Relaxed structures from a DFT study of these cases:
- a 2-atom Cu cluster on α-cristobalite SiO2(101) with 4.9 Cl per nm²
- a single Cu adatom on α-cristobalite SiO2(101) with 4.9 Cl per nm²
- a 3-atom Cu cluster on α-cristobalite SiO2(101) with 4.9 Cl per nm²
- a 4-atom Cu cluster on α-cristobalite SiO2(101) with 4.9 Cl per nm²
- a 5-atom Cu cluster on α-cristobalite SiO2(101) with 4.9 Cl per nm²
- a 6-atom Cu cluster on α-cristobalite SiO2(101) with 4.9 Cl per nm²

They can include metastable forms and reference structures, such as a clean host or a free molecule. Learned potentials proposed many of the starting structures, and made any amorphous part.

A clean slab (Cl8H8O56Si32), relaxed in r2SCAN+rVV10 with the first 40 atoms held:
104
Lattice="12.8567 0 0 -2.0524 12.6918 0 0 0 27.2" pbc="T T F"
H 7.08 2.814 2
H 3.353 5.987 2
H -0.375 9.16 2
H 8.755 12.333 2
H 1.73 0.184 2.474
H 10.859 3.357 2.474
H 7.132 6.53 2.474
H 3.405 9.703 2.474
O 5.86 1.102 3.332
O 2.133 4.275 3.332
O 11.262 7.448 3.332
O 7.535 10.621 3.332
Si 6.589 2.542 3.355
Si 2.862 5.715 3.355
Si -0.866 8.888 3.355
Si 8.264 12.061 3.355
Si 2.254 0.295 3.843
O 9.267 0.518 3.773
Si 11.383 3.467 3.843
O 5.539 3.691 3.773
Si 7.656 6.64 3.843
O 1.812 6.864 3.773
Si 3.929 9.813 3.843
O 10.941 10.037 3.773
O 0 2.816 3.898
O 9.129 5.989 3.898
O 5.402 9.162 3.898
O 1.675 12.335 3.898
Si 5.232 0.017 4.345
O 2.383 1.84 4.29
Si 1.505 3.19 4.345
O 11.512 5.013 4.29
Si 10.634 6.363 4.345
O 7.785 8.186 4.29
Si 6.907 9.536 4.345
O 4.058 11.359 4.29
O 7.806 2.578 4.414
O 4.078 5.75 4.414
O 0.351 8.923 4.414
O 9.481 12.096 4.414
Si 9.103 1.719 4.843
Si 5.376 4.892 4.843
Si 1.649 8.065 4.843
Si 10.778 11.238 4.843
O 10.407 2.674 4.865
O 6.68 5.847 4.865
O 2.953 9.02 4.865
O -0.775 12.193 4.865
O 5.265 0.646 5.834
O 1.537 3.819 5.834
O 10.667 6.992 5.834
O 6.94 10.165 5.834
O 8.906 1.115 6.324
O 5.179 4.288 6.324
O 1.452 7.461 6.324
O 10.581 10.634 6.324
Si 4.772 0.399 7.35
O 0.311 2.136 7.401
Si 1.045 3.571 7.35
O 9.441 5.309 7.401
Si 10.174 6.745 7.35
O 5.713 8.482 7.401
Si 6.447 9.917 7.35
O 1.986 11.655 7.401
O 11.048 0.62 7.793
Si 9.574 1.28 7.787
O 3.733 1.557 7.777
O 7.32 3.793 7.793
Si 5.846 4.454 7.787
O 0.006 4.73 7.777
O 3.593 6.966 7.793
Si 2.119 7.627 7.787
O 9.135 7.903 7.777
O -0.134 10.139 7.793
Si -1.608 10.799 7.787
O 5.408 11.076 7.777
O 9.724 2.838 8.185
O 5.996 6.011 8.185
O 2.269 9.184 8.185
O -1.458 12.357 8.185
Si 12.531 0.979 8.321
Si 8.803 4.152 8.321
Si 5.076 7.325 8.321
Si 1.349 10.498 8.321
O 6.025 0.468 8.366
O 2.297 3.641 8.366
O 11.427 6.814 8.366
O 7.7 9.986 8.366
O 8.624 0.524 8.844
Si 3.577 2.774 8.831
O 4.897 3.697 8.844
Si -0.15 5.947 8.831
O 1.169 6.87 8.844
Si 8.979 9.12 8.831
O 10.299 10.043 8.844
Si 5.252 12.293 8.831
Cl 12.457 1.57 10.253
Cl 8.729 4.743 10.253
Cl 5.002 7.916 10.253
Cl 1.275 11.089 10.253
Cl 3.299 2.083 10.704
Cl -0.428 5.256 10.704
Cl 8.701 8.429 10.704
Cl 4.974 11.602 10.704

A slab (Cl8CuH8O56Si32, net moment 1 μB), relaxed in r2SCAN+rVV10 with the first 40 atoms held:
105
Lattice="12.8567 0 0 -2.0524 12.6918 0 0 0 27.2" pbc="T T F"
H 7.08 2.814 2
H 3.353 5.987 2
H -0.375 9.16 2
H 8.755 12.333 2
H 1.73 0.184 2.474
H 10.859 3.357 2.474
H 7.132 6.53 2.474
H 3.405 9.703 2.474
O 5.86 1.102 3.332
O 2.133 4.275 3.332
O 11.262 7.448 3.332
O 7.535 10.621 3.332
Si 6.589 2.542 3.355
Si 2.862 5.715 3.355
Si -0.866 8.888 3.355
Si 8.264 12.061 3.355
Si 2.254 0.294 3.843
O 9.267 0.518 3.774
Si 11.383 3.467 3.843
O 5.539 3.691 3.774
Si 7.656 6.64 3.843
O 1.812 6.864 3.774
Si 3.929 9.813 3.843
O 10.941 10.037 3.774
O 0 2.816 3.898
O 9.129 5.989 3.898
O 5.402 9.162 3.898
O 1.675 12.335 3.898
Si 5.232 0.017 4.345
O 2.383 1.84 4.29
Si 1.505 3.19 4.345
O 11.512 5.013 4.29
Si 10.634 6.363 4.345
O 7.785 8.186 4.29
Si 6.907 9.536 4.345
O 4.058 11.359 4.29
O 7.806 2.578 4.414
O 4.078 5.75 4.414
O 0.351 8.923 4.414
O 9.48 12.096 4.414
Si 9.103 1.718 4.843
Si 5.376 4.892 4.844
Si 1.649 8.065 4.842
Si 10.778 11.238 4.843
O 10.407 2.674 4.866
O 6.68 5.847 4.866
O 2.953 9.02 4.866
O -0.775 12.193 4.866
O 5.263 0.646 5.835
O 1.537 3.821 5.834
O 10.67 6.992 5.835
O 6.94 10.164 5.835
O 8.906 1.113 6.324
O 5.179 4.29 6.326
O 1.452 7.459 6.323
O 10.581 10.632 6.324
Si 1.046 3.562 7.348
Si 10.176 6.737 7.35
Si 4.772 0.394 7.351
O 0.312 2.127 7.391
O 9.45 5.298 7.393
O 5.72 8.467 7.391
Si 6.447 9.907 7.35
O 1.986 11.649 7.396
O 11.05 0.612 7.79
Si 9.575 1.272 7.787
O 3.731 1.547 7.782
O 7.328 3.79 7.784
Si 5.851 4.445 7.788
O 0.009 4.72 7.783
O 3.596 6.964 7.789
Si 2.124 7.627 7.783
O 9.135 7.892 7.779
O -0.133 10.132 7.791
Si -1.607 10.794 7.787
O 5.405 11.061 7.782
O 9.727 2.829 8.186
O 5.995 6.001 8.195
O 2.273 9.183 8.183
O -1.456 12.351 8.186
Si 12.533 0.974 8.318
Si 8.809 4.146 8.318
Si 5.08 7.319 8.322
Si 1.35 10.495 8.32
O 6.028 0.46 8.363
O 2.302 3.628 8.361
O 11.428 6.805 8.369
O 7.701 9.976 8.366
O 8.627 0.511 8.84
Si 3.581 2.765 8.839
O 4.913 3.669 8.84
Si -0.148 5.941 8.831
O 1.169 6.871 8.839
Si 8.98 9.111 8.833
O 10.3 10.035 8.841
Si 5.252 12.282 8.832
Cl 12.461 1.578 10.246
Cl 8.736 4.745 10.247
Cl 5.015 7.946 10.245
Cl 1.276 11.085 10.252
Cl 3.299 2.057 10.707
Cl -0.41 5.261 10.713
Cl 8.705 8.423 10.707
Cl 4.972 11.602 10.708
Cu 2.904 5.435 10.861

A slab (Cl8CuH8O56Si32, net moment 1 μB), relaxed in r2SCAN+rVV10 with the first 40 atoms held:
105
Lattice="12.8567 0 0 -2.0524 12.6918 0 0 0 27.2" pbc="T T F"
H 7.08 2.814 2
H 3.353 5.987 2
H -0.375 9.16 2
H 8.755 12.333 2
H 1.73 0.184 2.474
H 10.859 3.357 2.474
H 7.132 6.53 2.474
H 3.405 9.703 2.474
O 5.86 1.102 3.332
O 2.133 4.275 3.332
O 11.262 7.448 3.332
O 7.535 10.621 3.332
Si 6.589 2.542 3.355
Si 2.862 5.715 3.355
Si -0.866 8.888 3.355
Si 8.264 12.061 3.355
Si 2.254 0.294 3.843
O 9.267 0.518 3.774
Si 11.383 3.467 3.843
O 5.539 3.691 3.774
Si 7.656 6.64 3.843
O 1.812 6.864 3.774
Si 3.929 9.813 3.843
O 10.941 10.037 3.774
O 0 2.816 3.898
O 9.129 5.989 3.898
O 5.402 9.162 3.898
O 1.675 12.335 3.898
Si 5.232 0.017 4.345
O 2.383 1.84 4.29
Si 1.505 3.19 4.345
O 11.512 5.013 4.29
Si 10.634 6.363 4.345
O 7.785 8.186 4.29
Si 6.907 9.536 4.345
O 4.058 11.359 4.29
O 7.806 2.578 4.414
O 4.078 5.75 4.414
O 0.351 8.923 4.414
O 9.48 12.096 4.414
Si 9.103 1.718 4.844
Si 5.376 4.891 4.844
Si 1.649 8.064 4.844
Si 10.778 11.238 4.842
O 10.408 2.674 4.867
O 6.68 5.847 4.867
O 2.953 9.021 4.867
O -0.775 12.194 4.867
O 5.266 0.647 5.834
O 1.538 3.821 5.834
O 10.665 6.993 5.835
O 6.94 10.165 5.835
O 8.906 1.113 6.325
O 5.178 4.285 6.325
O 1.452 7.46 6.325
O 10.582 10.63 6.322
Si 4.775 0.395 7.351
O 0.316 2.13 7.396
Si 1.048 3.569 7.35
O 9.447 5.299 7.396
Si 10.176 6.738 7.351
O 5.719 8.473 7.396
Si 6.448 9.912 7.351
O 1.993 11.648 7.398
O 11.049 0.614 7.791
Si 9.574 1.275 7.788
O 3.732 1.548 7.779
O 7.323 3.787 7.789
Si 5.849 4.447 7.788
O 0.005 4.722 7.781
O 3.596 6.96 7.79
Si 2.122 7.62 7.788
O 9.131 7.89 7.784
O -0.129 10.134 7.789
Si -1.602 10.793 7.782
O 5.406 11.066 7.781
O 9.726 2.831 8.189
O 5.999 6.004 8.187
O 2.273 9.177 8.189
O -1.454 12.352 8.178
Si 12.533 0.975 8.315
Si 8.806 4.147 8.32
Si 5.08 7.319 8.32
Si 1.355 10.492 8.319
O 6.028 0.464 8.366
O 2.301 3.637 8.365
O 11.43 6.81 8.365
O 7.702 9.981 8.367
O 8.627 0.515 8.844
Si 3.578 2.766 8.834
O 4.901 3.687 8.844
Si -0.149 5.942 8.834
O 1.173 6.862 8.844
Si 8.977 9.111 8.835
O 10.303 10.032 8.837
Si 5.253 12.285 8.835
Cl 8.73 4.747 10.249
Cl 5.006 7.917 10.25
Cl 12.465 1.567 10.251
Cl 1.273 11.09 10.252
Cl 3.292 2.074 10.704
Cl -0.431 5.255 10.707
Cl 8.71 8.436 10.714
Cl 4.972 11.599 10.707
Cu -1.756 11.313 11.281

A clean slab (Cl8H8O56Si32), relaxed in PBEsol with the first 40 atoms held:
104
Lattice="12.8567 0 0 -2.0524 12.6918 0 0 0 27.2" pbc="T T F"
H 7.08 2.814 2
H 3.353 5.987 2
H -0.375 9.16 2
H 8.755 12.333 2
H 1.73 0.184 2.474
H 10.859 3.357 2.474
H 7.132 6.53 2.474
H 3.405 9.703 2.474
O 5.86 1.102 3.332
O 2.133 4.275 3.332
O 11.262 7.448 3.332
O 7.535 10.621 3.332
Si 6.589 2.542 3.355
Si 2.862 5.715 3.355
Si -0.866 8.888 3.355
Si 8.264 12.061 3.355
Si 2.254 0.295 3.843
O 9.267 0.518 3.773
Si 11.383 3.467 3.843
O 5.539 3.691 3.773
Si 7.656 6.64 3.843
O 1.812 6.864 3.773
Si 3.929 9.813 3.843
O 10.941 10.037 3.773
O 0 2.816 3.898
O 9.129 5.989 3.898
O 5.402 9.162 3.898
O 1.675 12.335 3.898
Si 5.232 0.017 4.345
O 2.383 1.84 4.29
Si 1.505 3.19 4.345
O 11.512 5.013 4.29
Si 10.634 6.363 4.345
O 7.785 8.186 4.29
Si 6.907 9.536 4.345
O 4.058 11.359 4.29
O 7.806 2.578 4.414
O 4.078 5.75 4.414
O 0.351 8.923 4.414
O 9.481 12.096 4.414
Si 9.107 1.718 4.855
O 10.414 2.676 4.882
Si 5.379 4.891 4.855
O 6.686 5.849 4.882
Si 1.652 8.064 4.855
O 2.959 9.022 4.882
Si 10.781 11.237 4.855
O -0.768 12.195 4.882
O 5.263 0.638 5.848
O 1.536 3.811 5.848
O 10.665 6.984 5.848
O 6.938 10.156 5.848
O 8.908 1.119 6.348
O 5.181 4.292 6.348
O 1.454 7.465 6.348
O 10.583 10.638 6.348
Si 4.772 0.395 7.373
O 0.307 2.13 7.438
Si 1.045 3.568 7.373
O 9.436 5.303 7.438
Si 10.174 6.741 7.373
O 5.709 8.476 7.438
Si 6.447 9.914 7.373
O 1.982 11.649 7.438
O 11.047 0.605 7.836
Si 9.574 1.282 7.821
O 3.725 1.558 7.795
O 7.32 3.778 7.836
Si 5.847 4.455 7.821
O -0.002 4.731 7.795
O 3.593 6.951 7.836
Si 2.119 7.628 7.821
O 9.128 7.904 7.795
O -0.135 10.124 7.836
Si -1.608 10.8 7.821
O 5.4 11.077 7.795
O 9.737 2.839 8.238
O 6.01 6.011 8.238
O 2.283 9.184 8.238
O -1.445 12.357 8.238
O 6.024 0.479 8.399
Si 12.53 0.978 8.377
O 2.296 3.652 8.399
Si 8.803 4.151 8.377
O 11.426 6.825 8.399
Si 5.075 7.324 8.377
O 7.699 9.998 8.399
Si 1.348 10.497 8.377
O 8.625 0.525 8.889
Si 3.574 2.77 8.865
O 4.898 3.698 8.889
Si -0.153 5.943 8.865
O 1.17 6.871 8.889
Si 8.976 9.116 8.865
O 10.3 10.044 8.889
Si 5.249 12.289 8.865
Cl 12.459 1.565 10.313
Cl 8.732 4.738 10.313
Cl 5.004 7.911 10.313
Cl 1.277 11.084 10.313
Cl 3.29 2.081 10.741
Cl -0.437 5.254 10.741
Cl 8.692 8.427 10.741
Cl 4.965 11.6 10.741

A slab (Cl8CuH8O56Si32, net moment 1 μB), relaxed in PBEsol with the first 40 atoms held:
105
Lattice="12.8567 0 0 -2.0524 12.6918 0 0 0 27.2" pbc="T T F"
H 7.08 2.814 2
H 3.353 5.987 2
H -0.375 9.16 2
H 8.755 12.333 2
H 1.73 0.184 2.474
H 10.859 3.357 2.474
H 7.132 6.53 2.474
H 3.405 9.703 2.474
O 5.86 1.102 3.332
O 2.133 4.275 3.332
O 11.262 7.448 3.332
O 7.535 10.621 3.332
Si 6.589 2.542 3.355
Si 2.862 5.715 3.355
Si -0.866 8.888 3.355
Si 8.264 12.061 3.355
Si 2.254 0.294 3.843
O 9.267 0.518 3.774
Si 11.383 3.467 3.843
O 5.539 3.691 3.774
Si 7.656 6.64 3.843
O 1.812 6.864 3.774
Si 3.929 9.813 3.843
O 10.941 10.037 3.774
O 0 2.816 3.898
O 9.129 5.989 3.898
O 5.402 9.162 3.898
O 1.675 12.335 3.898
Si 5.232 0.017 4.345
O 2.383 1.84 4.29
Si 1.505 3.19 4.345
O 11.512 5.013 4.29
Si 10.634 6.363 4.345
O 7.785 8.186 4.29
Si 6.907 9.536 4.345
O 4.058 11.359 4.29
O 7.806 2.578 4.414
O 4.078 5.75 4.414
O 0.351 8.923 4.414
O 9.48 12.096 4.414
Si 9.107 1.718 4.856
O 10.414 2.676 4.883
Si 5.379 4.891 4.856
O 6.686 5.849 4.883
Si 1.652 8.064 4.855
O 2.959 9.022 4.883
Si 10.781 11.237 4.856
O -0.768 12.195 4.883
O 5.262 0.638 5.848
O 1.535 3.813 5.847
O 10.668 6.983 5.848
O 6.938 10.156 5.848
O 8.908 1.117 6.347
O 5.181 4.294 6.349
O 1.454 7.464 6.347
O 10.583 10.637 6.348
Si 4.772 0.39 7.373
O 0.307 2.122 7.428
Si 1.046 3.559 7.37
O 9.445 5.292 7.43
Si 10.176 6.734 7.372
O 5.715 8.461 7.428
Si 6.447 9.904 7.372
O 1.982 11.643 7.433
O 11.049 0.597 7.834
Si 9.576 1.273 7.821
O 3.723 1.548 7.8
O 7.327 3.775 7.827
Si 5.852 4.446 7.822
O 0.002 4.721 7.801
O 3.596 6.949 7.833
Si 2.124 7.628 7.818
O 9.128 7.894 7.797
O -0.133 10.117 7.835
Si -1.606 10.795 7.821
O 5.397 11.062 7.799
O 9.741 2.83 8.239
O 6.009 6.002 8.249
O 2.287 9.183 8.236
O -1.442 12.352 8.24
O 6.027 0.471 8.395
Si 12.532 0.973 8.374
O 2.301 3.639 8.393
Si 8.809 4.145 8.373
O 11.427 6.816 8.401
Si 5.079 7.318 8.377
O 7.7 9.988 8.398
Si 1.349 10.495 8.376
O 8.628 0.512 8.886
Si 3.578 2.761 8.873
O 4.915 3.67 8.886
Si -0.151 5.937 8.865
O 1.17 6.872 8.884
Si 8.977 9.107 8.867
O 10.301 10.036 8.886
Si 5.249 12.278 8.866
Cl 12.464 1.574 10.305
Cl 8.739 4.741 10.306
Cl 5.017 7.941 10.304
Cl 1.278 11.081 10.311
Cl 3.29 2.055 10.745
Cl 8.697 8.421 10.744
Cl 4.963 11.6 10.746
Cl -0.419 5.258 10.75
Cu 2.901 5.432 10.909

A clean slab (Cl8H8O56Si32), relaxed in rev-vdW-DF2 with the first 40 atoms held:
104
Lattice="12.8567 0 0 -2.0524 12.6918 0 0 0 27.2" pbc="T T F"
H 7.08 2.814 2
H 3.353 5.987 2
H -0.375 9.16 2
H 8.755 12.333 2
H 1.73 0.184 2.474
H 10.859 3.357 2.474
H 7.132 6.53 2.474
H 3.405 9.703 2.474
O 5.86 1.102 3.332
O 2.133 4.275 3.332
O 11.262 7.448 3.332
O 7.535 10.621 3.332
Si 6.589 2.542 3.355
Si 2.862 5.715 3.355
Si -0.866 8.888 3.355
Si 8.264 12.061 3.355
Si 2.254 0.295 3.843
O 9.267 0.518 3.773
Si 11.383 3.467 3.843
O 5.539 3.691 3.773
Si 7.656 6.64 3.843
O 1.812 6.864 3.773
Si 3.929 9.813 3.843
O 10.941 10.037 3.773
O 0 2.816 3.898
O 9.129 5.989 3.898
O 5.402 9.162 3.898
O 1.675 12.335 3.898
Si 5.232 0.017 4.345
O 2.383 1.84 4.29
Si 1.505 3.19 4.345
O 11.512 5.013 4.29
Si 10.634 6.363 4.345
O 7.785 8.186 4.29
Si 6.907 9.536 4.345
O 4.058 11.359 4.29
O 7.806 2.578 4.414
O 4.078 5.75 4.414
O 0.351 8.923 4.414
O 9.481 12.096 4.414
Si 9.104 1.715 4.861
O 10.415 2.675 4.892
Si 5.377 4.888 4.861
O 6.688 5.848 4.892
Si 1.65 8.061 4.861
O 2.961 9.021 4.892
Si 10.779 11.234 4.861
O -0.767 12.194 4.892
O 5.263 0.652 5.847
O 1.536 3.825 5.847
O 10.665 6.998 5.847
O 6.938 10.171 5.847
O 8.896 1.1 6.348
O 5.169 4.273 6.348
O 1.441 7.446 6.348
O 10.571 10.619 6.348
Si 4.758 0.405 7.369
O 0.302 2.129 7.424
Si 1.031 3.577 7.369
O 9.431 5.302 7.424
Si 10.161 6.75 7.369
O 5.704 8.475 7.424
Si 6.433 9.923 7.369
O 1.977 11.648 7.424
O 11.051 0.575 7.82
Si 9.578 1.263 7.818
O 3.7 1.562 7.791
O 7.324 3.748 7.82
Si 5.851 4.436 7.818
O -0.028 4.735 7.791
O 3.597 6.921 7.82
Si 2.124 7.609 7.818
O 9.102 7.908 7.791
O -0.13 10.094 7.82
Si -1.604 10.781 7.818
O 5.375 11.081 7.791
O 9.758 2.827 8.219
O 6.03 6 8.219
O 2.303 9.173 8.219
O -1.424 12.346 8.219
O 6.007 0.492 8.407
Si 12.537 0.962 8.359
O 2.28 3.665 8.407
Si 8.809 4.135 8.359
O 11.409 6.838 8.407
Si 5.082 7.308 8.359
O 7.682 10.011 8.407
Si 1.355 10.481 8.359
O 8.621 0.52 8.894
Si 3.558 2.775 8.87
O 4.894 3.693 8.894
Si -0.17 5.948 8.87
O 1.167 6.866 8.894
Si 8.96 9.121 8.87
O 10.296 10.039 8.894
Si 5.233 12.294 8.87
Cl 12.45 1.547 10.304
Cl 8.722 4.72 10.304
Cl 4.995 7.893 10.304
Cl 1.268 11.066 10.304
Cl 3.273 2.073 10.75
Cl -0.455 5.246 10.75
Cl 8.675 8.419 10.75
Cl 4.947 11.592 10.75

A slab (Cl8CuH8O56Si32, net moment 1 μB), relaxed in rev-vdW-DF2 with the first 40 atoms held:
105
Lattice="12.8567 0 0 -2.0524 12.6918 0 0 0 27.2" pbc="T T F"
H 7.08 2.814 2
H 3.353 5.987 2
H -0.375 9.16 2
H 8.755 12.333 2
H 1.73 0.184 2.474
H 10.859 3.357 2.474
H 7.132 6.53 2.474
H 3.405 9.703 2.474
O 5.86 1.102 3.332
O 2.133 4.275 3.332
O 11.262 7.448 3.332
O 7.535 10.621 3.332
Si 6.589 2.542 3.355
Si 2.862 5.715 3.355
Si -0.866 8.888 3.355
Si 8.264 12.061 3.355
Si 2.254 0.294 3.843
O 9.267 0.518 3.774
Si 11.383 3.467 3.843
O 5.539 3.691 3.774
Si 7.656 6.64 3.843
O 1.812 6.864 3.774
Si 3.929 9.813 3.843
O 10.941 10.037 3.774
O 0 2.816 3.898
O 9.129 5.989 3.898
O 5.402 9.162 3.898
O 1.675 12.335 3.898
Si 5.232 0.017 4.345
O 2.383 1.84 4.29
Si 1.505 3.19 4.345
O 11.512 5.013 4.29
Si 10.634 6.363 4.345
O 7.785 8.186 4.29
Si 6.907 9.536 4.345
O 4.058 11.359 4.29
O 7.806 2.578 4.414
O 4.078 5.75 4.414
O 0.351 8.923 4.414
O 9.48 12.096 4.414
Si 9.105 1.715 4.861
O 10.415 2.675 4.892
Si 5.377 4.888 4.862
O 6.688 5.848 4.892
Si 1.65 8.061 4.861
O 2.96 9.021 4.892
Si 10.779 11.234 4.861
O -0.767 12.194 4.891
O 5.266 0.65 5.846
O 1.538 3.825 5.847
O 10.666 6.998 5.846
O 6.94 10.173 5.846
O 8.898 1.097 6.348
O 5.168 4.275 6.35
O 1.444 7.443 6.348
O 10.571 10.618 6.348
Si 4.763 0.395 7.368
O 0.307 2.119 7.417
Si 1.037 3.568 7.37
O 9.444 5.291 7.421
Si 10.165 6.743 7.369
O 5.719 8.458 7.409
Si 6.438 9.913 7.368
O 1.983 11.638 7.421
O 11.055 0.568 7.819
Si 9.581 1.254 7.817
O 3.699 1.548 7.789
O 7.33 3.745 7.809
Si 5.855 4.427 7.818
O -0.022 4.723 7.8
O 3.603 6.918 7.819
Si 2.129 7.604 7.816
O 9.103 7.895 7.797
O -0.127 10.088 7.815
Si -1.601 10.775 7.817
O 5.374 11.062 7.801
O 9.76 2.818 8.223
O 6.03 5.989 8.234
O 2.308 9.167 8.219
O -1.421 12.339 8.223
O 6.011 0.482 8.405
Si 12.541 0.956 8.357
O 2.286 3.652 8.407
Si 8.814 4.128 8.356
O 11.416 6.833 8.404
Si 5.089 7.303 8.355
O 7.686 10.001 8.407
Si 1.358 10.473 8.357
O 8.626 0.507 8.891
Si 3.565 2.761 8.87
O 4.908 3.668 8.891
Si -0.165 5.942 8.87
O 1.171 6.861 8.893
Si 8.964 9.112 8.872
O 10.301 10.029 8.892
Si 5.235 12.283 8.872
Cl 12.458 1.552 10.299
Cl 8.719 4.715 10.3
Cl 5.012 7.924 10.292
Cl 1.268 11.054 10.303
Cl 3.283 2.043 10.747
Cl -0.453 5.252 10.757
Cl 8.684 8.414 10.754
Cl 4.949 11.594 10.757
Cu 2.97 5.415 11.401

A slab (Cl8Cu2H8O56Si32), relaxed in r2SCAN+rVV10 with the first 40 atoms held:
106
Lattice="12.8567 0 0 -2.0524 12.6918 0 0 0 27.2" pbc="T T F"
H 7.08 2.814 2
H 3.353 5.987 2
H -0.375 9.16 2
H 8.755 12.333 2
H 1.73 0.184 2.474
H 10.859 3.357 2.474
H 7.132 6.53 2.474
H 3.405 9.703 2.474
O 5.86 1.102 3.332
O 2.133 4.275 3.332
O 11.262 7.448 3.332
O 7.535 10.621 3.332
Si 6.589 2.542 3.355
Si 2.862 5.715 3.355
Si -0.866 8.888 3.355
Si 8.264 12.061 3.355
Si 2.254 0.294 3.843
O 9.267 0.518 3.774
Si 11.383 3.467 3.843
O 5.539 3.691 3.774
Si 7.656 6.64 3.843
O 1.812 6.864 3.774
Si 3.929 9.813 3.843
O 10.941 10.037 3.774
O 0 2.816 3.898
O 9.129 5.989 3.898
O 5.402 9.162 3.898
O 1.675 12.335 3.898
Si 5.232 0.017 4.345
O 2.383 1.84 4.29
Si 1.505 3.19 4.345
O 11.512 5.013 4.29
Si 10.634 6.363 4.345
O 7.785 8.186 4.29
Si 6.907 9.536 4.345
O 4.058 11.359 4.29
O 7.806 2.578 4.414
O 4.078 5.75 4.414
O 0.351 8.923 4.414
O 9.48 12.096 4.414
Si 9.106 1.72 4.842
Si 5.376 4.893 4.841
Si 1.648 8.064 4.842
Si 10.777 11.236 4.844
O 10.408 2.677 4.865
O 6.68 5.848 4.866
O 2.952 9.02 4.866
O -0.775 12.192 4.866
O 5.263 0.639 5.84
O 1.539 3.815 5.838
O 10.661 6.992 5.834
O 6.936 10.165 5.835
O 8.929 1.117 6.325
O 5.174 4.285 6.319
O 1.448 7.455 6.321
O 10.568 10.629 6.322
Si 4.725 0.376 7.338
Si 1.031 3.562 7.348
Si 10.158 6.752 7.349
Si 6.438 9.901 7.346
O 0.289 2.125 7.378
O 9.415 5.32 7.4
O 5.689 8.472 7.378
O 1.928 11.637 7.351
Si 9.557 1.302 7.804
O 3.7 1.545 7.765
O 7.31 3.786 7.796
Si 5.837 4.448 7.784
O -0.007 4.72 7.775
O 3.58 6.954 7.801
Si 2.108 7.618 7.787
O 9.125 7.914 7.771
O -0.16 10.107 7.797
Si -1.63 10.776 7.791
O 5.396 11.063 7.773
O 11.029 0.636 7.861
O 9.722 2.859 8.191
O 5.985 6.005 8.184
O 2.258 9.178 8.18
O -1.466 12.341 8.175
Si 12.537 0.966 8.314
Si 8.788 4.165 8.329
Si 5.067 7.32 8.316
Si 1.324 10.485 8.303
O 5.944 0.404 8.398
O 2.27 3.614 8.383
O 11.414 6.808 8.363
O 7.674 9.962 8.374
O 8.529 0.585 8.813
Si 3.563 2.758 8.83
O 4.878 3.687 8.828
Si -0.167 5.939 8.829
O 1.154 6.862 8.84
Si 5.22 12.286 8.807
Si 8.959 9.111 8.856
O 10.283 10.028 8.851
Cl 5.007 7.928 10.243
Cl 1.276 11.109 10.226
Cl -0.196 1.638 10.256
Cl 8.706 4.747 10.26
Cl 3.34 2.065 10.709
Cl -0.446 5.251 10.702
Cl 8.693 8.362 10.702
Cl 4.959 11.564 10.713
Cu 9.196 12.685 11.071
Cu 7.253 11.663 11.225

A slab (Cl8Cu2H8O56Si32), relaxed in r2SCAN+rVV10 with the first 40 atoms held:
106
Lattice="12.8567 0 0 -2.0524 12.6918 0 0 0 27.2" pbc="T T F"
H 7.08 2.814 2
H 3.353 5.987 2
H -0.375 9.16 2
H 8.755 12.333 2
H 1.73 0.184 2.474
H 10.859 3.357 2.474
H 7.132 6.53 2.474
H 3.405 9.703 2.474
O 5.86 1.102 3.332
O 2.133 4.275 3.332
O 11.262 7.448 3.332
O 7.535 10.621 3.332
Si 6.589 2.542 3.355
Si 2.862 5.715 3.355
Si -0.866 8.888 3.355
Si 8.264 12.061 3.355
Si 2.254 0.294 3.843
O 9.267 0.518 3.774
Si 11.383 3.467 3.843
O 5.539 3.691 3.774
Si 7.656 6.64 3.843
O 1.812 6.864 3.774
Si 3.929 9.813 3.843
O 10.941 10.037 3.774
O 0 2.816 3.898
O 9.129 5.989 3.898
O 5.402 9.162 3.898
O 1.675 12.335 3.898
Si 5.232 0.017 4.345
O 2.383 1.84 4.29
Si 1.505 3.19 4.345
O 11.512 5.013 4.29
Si 10.634 6.363 4.345
O 7.785 8.186 4.29
Si 6.907 9.536 4.345
O 4.058 11.359 4.29
O 7.806 2.578 4.414
O 4.078 5.75 4.414
O 0.351 8.923 4.414
O 9.48 12.096 4.414
Si 9.103 1.718 4.843
Si 5.376 4.892 4.844
Si 1.648 8.064 4.842
Si 10.778 11.237 4.843
O 10.407 2.674 4.866
O 6.68 5.847 4.865
O 2.953 9.019 4.865
O -0.775 12.193 4.865
O 5.259 0.65 5.833
O 1.535 3.824 5.832
O 10.68 6.998 5.832
O 6.938 10.161 5.838
O 8.91 1.103 6.32
O 5.177 4.301 6.33
O 1.449 7.452 6.32
O 10.585 10.628 6.323
Si 4.798 0.341 7.348
O 0.382 2.067 7.373
Si 1.089 3.517 7.352
O 9.566 5.23 7.379
Si 10.239 6.694 7.354
O 5.822 8.371 7.366
Si 6.489 9.843 7.355
O 2.055 11.575 7.363
O 11.085 0.591 7.747
O 7.393 3.8 7.69
O 3.631 6.961 7.723
Si 9.6 1.227 7.776
O 3.724 1.433 7.846
Si 5.893 4.386 7.777
O 0.042 4.635 7.849
Si 2.14 7.585 7.774
O 9.167 7.8 7.831
O -0.102 10.114 7.752
Si -1.583 10.757 7.78
O 5.418 10.942 7.852
O 9.738 2.77 8.224
O 2.286 9.131 8.207
O -1.446 12.304 8.221
O 6.079 0.402 8.328
Si 12.56 0.941 8.302
O 2.378 3.572 8.322
Si 8.856 4.114 8.294
O 5.984 5.925 8.276
O 11.506 6.773 8.346
Si 5.102 7.265 8.293
O 7.757 9.92 8.349
Si 1.378 10.455 8.298
O 8.678 0.414 8.816
Si 3.63 2.71 8.846
O 5.047 3.468 8.789
O 1.232 6.794 8.833
Si 9.023 9.051 8.845
O 10.353 9.959 8.831
Si 5.282 12.219 8.837
Si -0.099 5.89 8.861
Cl 12.461 1.584 10.218
Cl 8.71 4.741 10.207
Cl 5.025 8.107 10.181
Cl 1.289 11.073 10.222
Cl 3.289 1.894 10.72
Cl -0.42 5.278 10.749
Cl 8.727 8.425 10.737
Cl 4.97 11.644 10.745
Cu 3.991 6.226 10.927
Cu 3.368 4.127 11.185
